Relaxed structures from a DFT study of an ordered monolayer of the thiol C12H26S (R-SH → RS* + ½ H2, R = dodecyl) on bare W(110)

They can include metastable forms, forms that only their symmetry keeps from distorting, and reference structures, such as a clean host or a free molecule. Many lattices were held, and may come from another functional. Learned potentials proposed many of the starting structures, and made any amorphous part.

A slab (12 C, 25 H, 1 S and 12 W atoms), relaxed in rev-vdW-DF2 with the first 6 atoms held:
50
Lattice="0.9126 5.1624 0 -3.6504 2.5812 0 0 0 42" pbc="T T F"
W -1.825 1.291 1
W -2.738 3.872 1
W 0 3.872 1
W 0 0 3.235
W -0.913 2.581 3.235
W -1.825 5.162 3.235
W -2.726 3.89 5.476
W 0 3.872 5.489
W -0.926 6.436 5.475
W 0.005 0.029 7.659
W -0.938 2.568 7.656
W -1.831 5.17 7.773
S 0.181 3.736 9.431
H -3.135 2.917 11.334
C 0.23 3.714 11.308
H 0.262 2.649 11.595
H -0.746 4.132 11.608
H -1.306 6.601 11.64
C -2.264 7.107 11.865
C -2.425 7.332 13.373
H -2.157 3.981 13.476
H 0.25 5.242 13.557
H -1.252 2.513 13.865
H -2.482 6.354 13.89
C -2.231 3.011 14.008
C -2.465 3.272 15.496
H 0.208 1.197 15.626
H -1.262 5.068 15.607
H -2.557 2.305 16.03
H -0.396 3.595 16.052
C -1.371 4.112 16.155
C -1.64 4.405 17.631
H -1.336 1.03 17.743
H -2.613 4.926 17.729
H -1.758 3.449 18.18
H 0.423 4.716 18.212
C -0.548 5.242 18.298
C -0.833 5.547 19.769
H -0.533 2.175 19.887
H -1.805 6.072 19.852
H -0.961 4.596 20.322
C -0.659 1.223 20.441
H -3.336 3.281 20.357
C -0.945 1.53 21.912
H -1.919 2.047 21.992
H 0.276 3.336 22.037
H -2.531 4.44 22.547
H -0.15 5.743 22.468
C 0.146 2.377 22.568
H -0.09 2.604 23.619

A slab (12 C, 25 H, 1 S and 12 W atoms), relaxed in rev-vdW-DF2 with the first 6 atoms held:
50
Lattice="0.9126 5.1624 0 -3.6504 2.5812 0 0 0 42" pbc="T T F"
W -1.825 1.291 1
W -2.738 3.872 1
W 0 3.872 1
W 0 0 3.235
W -0.913 2.581 3.235
W -1.825 5.162 3.235
W -1.817 1.296 5.472
W -2.736 3.869 5.492
W 0.005 3.867 5.485
W -0.911 2.557 7.678
W -1.812 5.152 7.691
W -2.737 7.717 7.686
S -3.127 4.223 9.53
H -0.415 3.589 10.611
C -0.106 2.614 11.024
H -0.99 2.08 11.411
H -1.711 5.63 11.503
C -2.636 5.341 12.04
H -2.429 4.365 12.519
H 0.562 4.795 12.604
C -2.942 6.399 13.105
H -0.251 3.583 13.606
H -1.785 1.568 13.651
C -1.837 6.522 14.156
H -3.144 3.421 14.691
H -1.704 5.547 14.664
C -3.016 2.445 15.2
H -0.946 2.762 15.745
H 0.581 4.823 15.703
C -1.911 2.56 16.249
H -1.783 1.583 16.755
H -2.299 4.62 16.793
C -2.169 3.642 17.298
H -3.133 3.438 17.805
H -0.095 3.956 17.837
C -1.06 3.755 18.344
H -0.933 2.777 18.849
H -1.429 5.818 18.883
C -1.318 4.839 19.391
H -2.291 4.648 19.884
H 0.755 5.108 19.958
C -0.223 4.942 20.453
H -1.475 1.856 20.942
H -0.13 3.972 20.981
C -0.467 6.053 21.474
H -1.443 5.887 21.967
H -2.947 3.753 22.07
C -0.282 0.994 22.533
H 0.705 5.225 23.119
H -0.476 1.818 23.239

A slab (12 C, 25 H, 1 S and 12 W atoms), relaxed in rev-vdW-DF2 with the first 6 atoms held:
50
Lattice="0.9126 5.1624 0 -3.6504 2.5812 0 0 0 42" pbc="T T F"
W -1.825 1.291 1
W -2.738 3.872 1
W 0 3.872 1
W 0 0 3.235
W -0.913 2.581 3.235
W -1.825 5.162 3.235
W -2.738 3.882 5.48
W -0.001 3.873 5.492
W -0.923 6.445 5.472
W 0 0.03 7.678
W -0.932 2.584 7.679
W -1.836 5.182 7.708
S 0.342 3.594 9.486
H -2.806 4.451 11.077
H -0.694 5.794 11.095
C -2.837 5.549 11.194
H -2.472 2.062 11.673
C -1.537 6.118 11.733
H -0.045 3.234 11.835
H -0.08 0.673 13.242
H -1.348 4.566 13.234
C -1.33 5.673 13.186
C -0.952 1.016 13.831
H -0.929 2.123 13.791
H -2.192 6.009 13.795
H 0.081 4.614 15.323
C 0.108 5.722 15.283
H -2.297 3.3 15.386
H -3.155 4.748 15.924
H -0.772 6.061 15.864
C -3.18 3.64 15.962
C -3.051 3.181 17.413
H -0.895 3.355 17.538
H -2.159 7.235 17.451
H -0.29 0.933 17.984
C -1.787 3.686 18.107
H -1.769 4.794 18.074
H -1.677 2.113 19.588
C -1.668 3.221 19.558
H 0.484 3.42 19.704
H -2.567 3.542 20.119
H -0.412 4.845 20.24
C -0.417 3.737 20.267
H -0.29 2.158 21.737
C -0.3 3.265 21.717
H -1.788 6.087 21.89
H -1.206 3.568 22.273
C -2.707 6.386 22.422
H -2.722 7.488 22.459
H -2.633 6.018 23.457

A slab (24 C, 50 H, 2 S and 28 W atoms), relaxed in rev-vdW-DF2 with the first 14 atoms held:
104
Lattice="4.563 10.3248 0 -3.6504 2.5812 0 0 0 42" pbc="T T F"
W -1.825 1.291 1
W -2.738 3.872 1
W 0 3.872 1
W -0.913 6.453 1
W 1.825 6.453 1
W 0.913 9.034 1
W 3.65 9.034 1
W 0 0 3.235
W -0.913 2.581 3.235
W -1.825 5.162 3.235
W 0.913 5.162 3.235
W 0 7.744 3.235
W 2.738 7.744 3.235
W 1.825 10.325 3.235
W 0.899 9.038 5.435
W -1.823 1.291 5.495
W -2.748 3.864 5.494
W 0.006 3.881 5.472
W -0.914 6.45 5.488
W 1.828 6.46 5.494
W 3.651 9.034 5.509
W 2.743 7.734 7.646
W -0.904 2.604 7.681
W -1.845 5.179 7.695
W 0.908 5.176 7.68
W 0 7.779 7.693
W 1.775 10.304 7.684
W 4.546 10.329 7.748
S -0.434 6.177 9.503
S 3.032 11.371 9.459
H 2.466 6.177 10.641
H -2.687 3.489 11.12
H 1.559 7.616 11.115
H 0.535 4.697 11.16
C 0.401 5.792 11.152
H 3.394 9.924 11.347
C 3.386 11.025 11.271
H 0.109 2.418 11.427
C 1.705 6.544 11.354
C 0.127 1.344 11.7
H 2.515 11.42 11.823
H -0.346 6.069 11.913
H 0.673 9.186 12.427
C 2.197 6.384 12.797
H 3.499 8.117 12.824
H -1.123 3.975 13.038
H 2.268 5.305 13.043
C -0.102 9.622 13.085
C 0.384 1.195 13.202
H -1.972 5.495 13.347
H -3.258 2.703 13.475
H 1.439 6.797 13.49
C -1.949 4.422 13.625
H -0.453 1.646 13.771
H 2.45 9.596 14.281
C 0.303 9.467 14.551
H 1.673 11.143 14.636
H 0.305 8.39 14.815
H 0.509 4.48 14.878
C 1.664 10.067 14.902
C -1.634 4.298 15.113
H -0.314 6.009 15.201
H 3.177 7.346 15.193
H -1.622 3.228 15.401
C -0.297 4.938 15.485
H -2.446 4.761 15.707
H 4.167 10.046 16.156
C 2.016 9.911 16.382
H -1.186 1.265 16.497
H 2.008 8.835 16.648
H 2.197 4.986 16.715
C 3.368 10.513 16.764
C 0.053 4.814 16.966
H 1.222 10.377 16.997
H 1.383 6.518 17.05
H 0.063 3.743 17.251
C 1.396 5.445 17.328
H -0.748 5.277 17.575
H -2.366 2.801 18.05
C 3.697 10.36 18.249
H 0.456 1.742 18.393
H 3.706 9.283 18.511
H 0.241 8.085 18.57
C -3.183 3.245 18.652
C 1.747 5.309 18.809
H 3.059 7.024 18.917
H 2.883 10.808 18.851
H 1.766 4.235 19.081
C -0.568 8.529 19.184
H 0.941 5.758 19.42
H -0.701 3.344 19.956
C -2.861 3.088 20.139
H -1.577 4.84 20.349
H -2.825 2.011 20.389
H 1.938 8.644 20.44
C -1.544 3.753 20.538
H -0.039 0.93 20.738
C -0.218 8.384 20.665
H 1.061 10.141 20.828
H -0.175 7.309 20.925
C 1.104 9.058 21.032
H 2.616 6.23 21.276
H -1.319 3.607 21.606
H 1.349 8.927 22.097

A slab (24 C, 50 H, 2 S and 28 W atoms), relaxed in rev-vdW-DF2 with the first 14 atoms held:
104
Lattice="-9.1259 2.5812 0 -0.9126 -5.1624 0 0 0 42" pbc="T T F"
W -2.738 -3.872 1
W -9.126 -1.291 1
W -6.388 -1.291 1
W -3.65 -1.291 1
W -0.913 -1.291 1
W -7.301 1.291 1
W -4.563 1.291 1
W -7.301 -2.581 3.235
W -4.563 -2.581 3.235
W -1.825 -2.581 3.235
W -8.213 0 3.235
W -5.476 0 3.235
W -2.738 0 3.235
W 0 0 3.235
W -2.743 -3.889 5.475
W -9.117 -1.277 5.477
W -6.383 -1.303 5.477
W -3.643 -1.298 5.488
W -0.912 -1.283 5.488
W -7.302 1.289 5.499
W -4.559 1.284 5.497
W -10.006 -2.561 7.711
W -7.325 -2.568 7.676
W -4.541 -2.573 7.701
W -1.825 -2.604 7.679
W -8.177 -0.035 7.653
W -5.458 -0.007 7.704
W -2.724 -0.002 7.692
S -5.952 -3.549 9.521
S -1.309 -1.086 9.482
H -7.435 -1.096 10.54
H -7.028 1.608 10.836
H -3.515 -3.997 10.925
H -3.126 -1.334 10.988
C -6.948 -3.13 11.06
C -2.118 -0.919 11.166
C -7.041 -1.657 11.41
H -6.035 -1.242 11.618
C -2.177 0.5 11.699
H -1.56 -1.6 11.831
H -2.068 -4.29 11.907
H -5.567 1.45 11.871
H -8.97 -1.86 12.349
H -8.46 0.607 12.296
C -7.966 -1.477 12.619
H -4.517 -2.534 12.746
H -4.035 0.125 12.732
C -3.039 0.552 12.966
C -8.097 -0.04 13.118
H -7.098 0.351 13.394
C -4.131 -3.205 13.537
H -7.615 -2.116 13.453
H -2.61 -0.11 13.743
H -3.145 -2.792 13.826
H -0.916 -2.865 14.03
H -0.351 -0.395 14.089
C -9.035 0.077 14.319
H -6.058 -3.583 14.446
H -5.632 -1.089 14.542
C -5.072 -3.171 14.741
C -9.148 1.491 14.886
H -8.693 -0.609 15.118
H -8.145 1.845 15.195
C -5.263 -1.775 15.33
H -4.691 -3.852 15.527
H -4.279 -1.37 15.641
H -1.981 -1.356 15.763
H -2.345 -4.053 15.868
C -0.979 -0.999 16.073
H -7.211 -2.131 16.203
H -6.744 0.35 16.348
C -6.221 -1.744 16.52
C -2.016 -4.756 16.659
H -0.647 -1.698 16.865
H -1.016 -4.401 16.977
C -6.39 -0.353 17.128
H -5.863 -2.445 17.299
H -5.399 0.029 17.445
H -3.066 0.121 17.524
H -3.464 -2.579 17.664
C -2.067 0.479 17.843
H -8.344 -0.686 17.994
H -7.834 1.786 18.166
C -7.349 -0.319 18.317
C -3.112 -3.284 18.442
H -1.734 -0.227 18.628
H -2.11 -2.919 18.744
C -7.496 1.068 18.94
H -7.002 -1.034 19.089
H -5.052 -3.588 19.344
H -6.502 1.429 19.27
H -4.527 -1.1 19.493
C -4.052 -3.225 19.647
H -0.33 -1.834 19.793
H -9.863 -1.931 19.987
C -8.464 1.108 20.124
C -4.171 -1.824 20.244
H -3.696 -3.932 20.42
H -3.193 -1.465 20.607
C -9.513 -2.661 20.736
H -8.125 0.393 20.895
H -8.543 -2.3 21.117
H -4.871 -1.801 21.094
H -0.188 -0.071 21.575

A slab (24 C, 50 H, 2 S and 28 W atoms), relaxed in rev-vdW-DF2 with the first 14 atoms held:
104
Lattice="0 7.7436 0 -6.3882 2.5812 0 0 0 42" pbc="T T F"
W -1.825 1.291 1
W -5.476 3.872 1
W -2.738 3.872 1
W 0 3.872 1
W -3.65 6.453 1
W -0.913 6.453 1
W -4.563 9.034 1
W 0 0 3.235
W -3.65 2.581 3.235
W -0.913 2.581 3.235
W -4.563 5.162 3.235
W -1.825 5.162 3.235
W -5.476 7.744 3.235
W -2.738 7.744 3.235
W -1.842 1.287 5.48
W -5.474 3.867 5.496
W -2.74 3.887 5.499
W -3.654 6.443 5.497
W -6.385 6.45 5.486
W -0.914 6.455 5.492
W -4.546 9.052 5.474
W -0.921 2.583 7.642
W -5.521 7.764 7.635
W -4.529 5.124 7.723
W -1.876 5.208 7.7
W -2.704 7.732 7.722
W -0.004 7.723 7.66
W -3.676 2.58 7.751
S -5.932 6.198 9.438
S -3.446 8.892 9.777
H -0.375 0.314 10.586
H -1.604 2.41 10.754
H -3.436 5.543 10.783
C -2.131 1.495 11.061
C -5.408 6.269 11.233
H -1.695 7.12 11.292
H -4.535 4.294 11.378
H -5.145 7.331 11.376
C -1.169 8.091 11.361
C -4.237 5.35 11.523
H -6.304 6.027 11.827
H -2.733 1.726 11.959
H -5.017 2.171 12.365
H -1.717 4.827 12.533
C -0.552 0.507 12.757
H -0.144 1.53 12.868
C -3.703 5.57 12.939
H -6.23 8.796 12.999
H -3.398 6.629 13.053
C -5.839 9.827 13.102
H -2.834 3.605 13.153
C -2.525 4.66 13.273
H -1.36 8.171 13.512
H -4.513 5.405 13.676
H -3.306 1.508 14.198
H -6.377 6.717 14.329
C -5.299 2.289 14.521
H -4.969 3.34 14.635
C -1.989 4.872 14.686
H -1.679 5.928 14.809
H -4.462 8.051 14.786
H -1.123 2.9 14.888
C -4.146 9.105 14.905
C -0.821 3.955 15.037
H -6.127 9.899 15.245
H -2.809 4.711 15.412
H -1.62 0.883 16.024
H -4.686 6.036 16.137
C -3.645 1.583 16.334
H -3.357 2.645 16.458
C -0.321 4.143 16.467
H -0.036 5.203 16.619
H -2.74 7.374 16.572
H -5.803 4.768 16.657
C -2.463 8.436 16.718
C -5.527 5.827 16.827
H -4.478 9.154 17.043
H -1.154 3.951 17.171
H -6.332 2.832 17.863
H -3.01 5.368 17.968
C -1.988 0.899 18.156
H -1.725 1.964 18.305
C -5.054 6.006 18.269
H -4.109 4.067 18.439
H -1.042 6.706 18.369
H -4.793 7.069 18.437
C -0.792 7.771 18.54
C -3.86 5.128 18.636
H -2.825 8.438 18.851
H -5.894 5.788 18.956
H -4.657 2.171 19.699
H -1.349 4.659 19.791
C -0.339 0.214 19.989
C -3.417 5.284 20.091
H -0.105 1.281 20.161
H -5.738 8.608 20.236
H -2.433 3.347 20.308
H -3.184 6.348 20.285
C -2.207 4.418 20.442
C -5.515 9.682 20.353
H -1.181 7.719 20.666
H -4.263 5.031 20.758
H -5.195 2.102 21.394
H -1.887 4.565 21.485

A slab (12 C, 25 H, 1 S and 16 W atoms), relaxed in rev-vdW-DF2 with the first 8 atoms held:
54
Lattice="-5.4756 0 0 -0.9126 -5.1624 0 0 0 42" pbc="T T F"
W -5.476 -3.872 1
W -2.738 -3.872 1
W -3.65 -1.291 1
W -0.913 -1.291 1
W -4.563 -2.581 3.235
W -1.825 -2.581 3.235
W -2.738 0 3.235
W 0 0 3.235
W -5.475 -3.871 5.505
W -2.737 -3.87 5.484
W -3.653 -1.316 5.471
W -0.897 -1.275 5.476
W -4.602 -2.555 7.728
W -1.776 -2.567 7.706
W -5.437 -0.035 7.681
W -2.748 -0.018 7.672
S -3.097 -3.629 9.413
H -1.191 -0.721 10.783
H -0.867 -4.666 11.118
C -2.894 -3.938 11.241
C -1.859 -5.032 11.449
H -3.896 -4.238 11.591
H -2.617 -2.972 11.695
H -5.611 -2.316 12.34
H -4.35 -1.18 12.831
C -0.883 -0.364 12.896
C -5.376 -1.522 13.077
H -1.893 -0.698 13.208
H -1.528 -4.696 13.578
H -4.64 -4.055 13.941
H -3.402 -2.933 14.517
C -5.405 -2.106 14.49
C -4.441 -3.273 14.7
H -0.961 -2.444 14.718
H -5.184 -1.308 15.225
H -2.832 -0.666 15.549
C -4.539 -3.889 16.095
H -2.534 -4.7 16.168
C -3.574 -5.052 16.322
H -5.578 -4.238 16.264
H -4.359 -3.107 16.858
H -1.964 -2.453 17.167
C -2.783 -0.522 17.708
H -0.769 -1.309 17.786
C -1.805 -1.673 17.939
H -3.819 -0.886 17.855
H -3.537 -4.908 18.482
H -1.074 -4.245 18.794
C -1.917 -2.303 19.327
H -5.364 -3.09 19.439
C -0.927 -3.447 19.541
H -2.951 -2.67 19.476
H -1.759 -1.523 20.094
H -1.029 -3.899 20.541

A slab (12 C, 25 H, 1 S and 16 W atoms), relaxed in rev-vdW-DF2 with the first 8 atoms held:
54
Lattice="5.4756 0 0 -1.8252 5.1624 0 0 0 42" pbc="T T F"
W 0.913 1.291 1
W 3.65 1.291 1
W 0 3.872 1
W 2.738 3.872 1
W 0 0 3.235
W 2.738 0 3.235
W -0.913 2.581 3.235
W 1.825 2.581 3.235
W 0.01 3.867 5.443
W 0.914 1.29 5.511
W 3.648 1.293 5.489
W 2.74 3.872 5.511
W -0.878 2.596 7.697
W 1.79 2.608 7.749
W -1.788 5.136 7.667
W 0.906 5.125 7.703
S 3.269 1.573 9.418
H -0.049 0.482 10.753
C 3.65 1.601 11.245
H 4.042 2.618 11.41
C 4.677 0.527 11.572
H 2.359 4.699 11.594
H 2.695 1.476 11.779
H -0.235 4.659 12.398
H 0.475 1.768 12.793
C -0.065 0.806 12.887
C -0.901 4.863 13.261
H 4.021 3.921 13.443
H 4.684 0.946 13.711
H 1.594 3.878 14.016
H 2.327 0.975 14.305
C 1.769 0.036 14.49
C 0.926 4.091 14.875
H 0.367 3.154 15.062
H 1.102 0.249 15.348
H 3.421 3.104 15.648
H 4.157 0.204 15.919
C 1.77 4.43 16.104
C 2.747 3.322 16.5
H 2.185 2.386 16.686
H 1.099 4.648 16.957
H -0.235 2.343 17.288
H -1.332 4.602 17.547
C 3.583 3.665 17.733
C 4.562 2.563 18.137
H 4.004 1.625 18.326
H 2.908 3.883 18.583
H 1.584 1.569 18.926
H 0.473 3.85 19.185
C -0.079 2.909 19.371
C 0.9 1.802 19.76
H 0.366 0.873 20.015
H -0.757 3.12 20.219
H 1.516 2.086 20.627

A slab (12 C, 25 H, 1 S and 16 W atoms), relaxed in rev-vdW-DF2 with the first 8 atoms held:
54
Lattice="3.6504 5.1624 0 -3.6504 2.5812 0 0 0 42" pbc="T T F"
W -1.825 1.291 1
W 0.913 1.291 1
W 0 3.872 1
W 2.738 3.872 1
W 0 0 3.235
W -0.913 2.581 3.235
W 1.825 2.581 3.235
W 0.913 5.162 3.235
W -2.734 3.869 5.503
W 0.005 3.874 5.502
W 2.727 3.875 5.463
W 1.823 6.448 5.501
W 0.933 5.149 7.649
W -0.916 2.585 7.695
W 1.811 2.603 7.714
W 3.622 5.165 7.711
S -2.288 3.513 9.536
H 1.885 5.896 10.574
H -0.461 2.842 11.015
C -1.556 2.804 11.137
H 0.461 6.574 11.378
C 1.568 6.566 11.398
H -1.859 3.519 11.92
H 1.819 3.917 12.214
C 2.057 6.006 12.738
H -0.486 0.821 12.752
H 0.407 4.631 13.006
C 1.514 4.605 13.029
H -1.893 1.528 13.557
H -1.951 4.538 13.915
C 1.982 4.053 14.377
H -0.562 6.588 14.394
H 0.305 2.718 14.69
C 1.412 2.674 14.71
H 1.699 4.765 15.179
H -2.055 2.618 15.601
C -1.776 4.715 16.063
H -0.669 4.673 16.084
H 0.2 0.796 16.377
C -2.343 3.334 16.397
H 1.585 2.85 16.858
H 1.502 5.857 17.293
C -1.881 2.795 17.751
H -0.774 2.753 17.771
H 0.098 6.615 18.052
C 1.204 6.576 18.083
H -2.171 3.509 18.547
H 1.385 3.92 19.01
C 1.653 6.042 19.444
H -0.892 0.839 19.472
H -0.026 4.688 19.772
C 1.077 4.664 19.765
H 1.355 6.761 20.23
H 1.412 4.299 20.749
